Relaxed structures: PdAuSb2

The outermost plane of Sb on both faces of a (10-10) film of PdAuSb2 was replaced by As, Sn or Bi. The film has 16 atoms in its cell. They relaxed, at the in-plane lattice that an earlier step gave it.

A (10-10) film of PdAuSb2, about 15 Å thick, relaxed in PBEsol:
16
Lattice="4.2583 0 0 0 5.5293 0 0 0 26.5183" pbc="T T F"
Sb 0 1.443 6.715
Pd 2.129 0.216 7.847
Au 2.129 2.962 7.78
Sb 0 4.43 8.835
Sb 2.129 1.38 10.295
Pd 0 0.057 11.395
Au 0 2.832 11.438
Sb 2.129 4.311 12.598
Sb 0 1.219 13.92
Au 2.129 2.698 15.08
Pd 2.129 5.472 15.123
Sb 0 4.15 16.224
Sb 2.129 1.099 17.683
Au 0 2.568 18.739
Pd 0 5.314 18.671
Sb 2.129 4.087 19.803

A (10-10) film of PdAuSb2, about 15 Å thick, with As for the outermost Sb, relaxed in PBEsol:
16
Lattice="4.2583 0 0 0 5.5293 0 0 0 26.111" pbc="T T F"
As 0 1.464 6.757
Pd 2.129 0.378 7.578
Au 2.129 3.08 7.643
Sb 0 4.596 8.588
Sb 2.129 1.47 10.095
Pd 0 0.078 11.159
Au 0 2.851 11.326
Sb 2.129 4.352 12.392
Sb 0 1.177 13.719
Au 2.129 2.678 14.785
Pd 2.129 5.451 14.952
Sb 0 4.059 16.016
Sb 2.129 0.934 17.523
Au 0 2.45 18.468
Pd 0 5.151 18.533
As 2.129 4.065 19.354

A (10-10) film of PdAuSb2, about 15 Å thick, with Sn for the outermost Sb, relaxed in PBEsol:
16
Lattice="4.2583 0 0 0 5.5293 0 0 0 26.111" pbc="T T F"
Sn 0 1.653 6.542
Pd 2.129 0.341 7.6
Au 2.129 3.084 7.67
Sb 0 4.587 8.634
Sb 2.129 1.465 10.068
Pd 0 0.107 11.164
Au 0 2.88 11.305
Sb 2.129 4.372 12.406
Sb 0 1.158 13.705
Au 2.129 2.649 14.806
Pd 2.129 5.422 14.947
Sb 0 4.064 16.043
Sb 2.129 0.942 17.477
Au 0 2.445 18.441
Pd 0 5.189 18.511
Sn 2.129 3.876 19.569

A (10-10) film of PdAuSb2, about 15 Å thick, with Bi for the outermost Sb, relaxed in PBEsol:
16
Lattice="4.2583 0 0 0 5.5293 0 0 0 26.111" pbc="T T F"
Bi 0 1.415 6.375
Au 2.129 2.939 7.596
Pd 2.129 0.174 7.679
Sb 0 4.402 8.645
Sb 2.129 1.369 10.09
Pd 0 0.055 11.197
Au 0 2.828 11.228
Sb 2.129 4.306 12.396
Sb 0 1.223 13.715
Au 2.129 2.701 14.883
Pd 2.129 5.474 14.914
Sb 0 4.16 16.021
Sb 2.129 1.128 17.466
Pd 0 5.355 18.432
Au 0 2.591 18.515
Bi 2.129 4.114 19.736
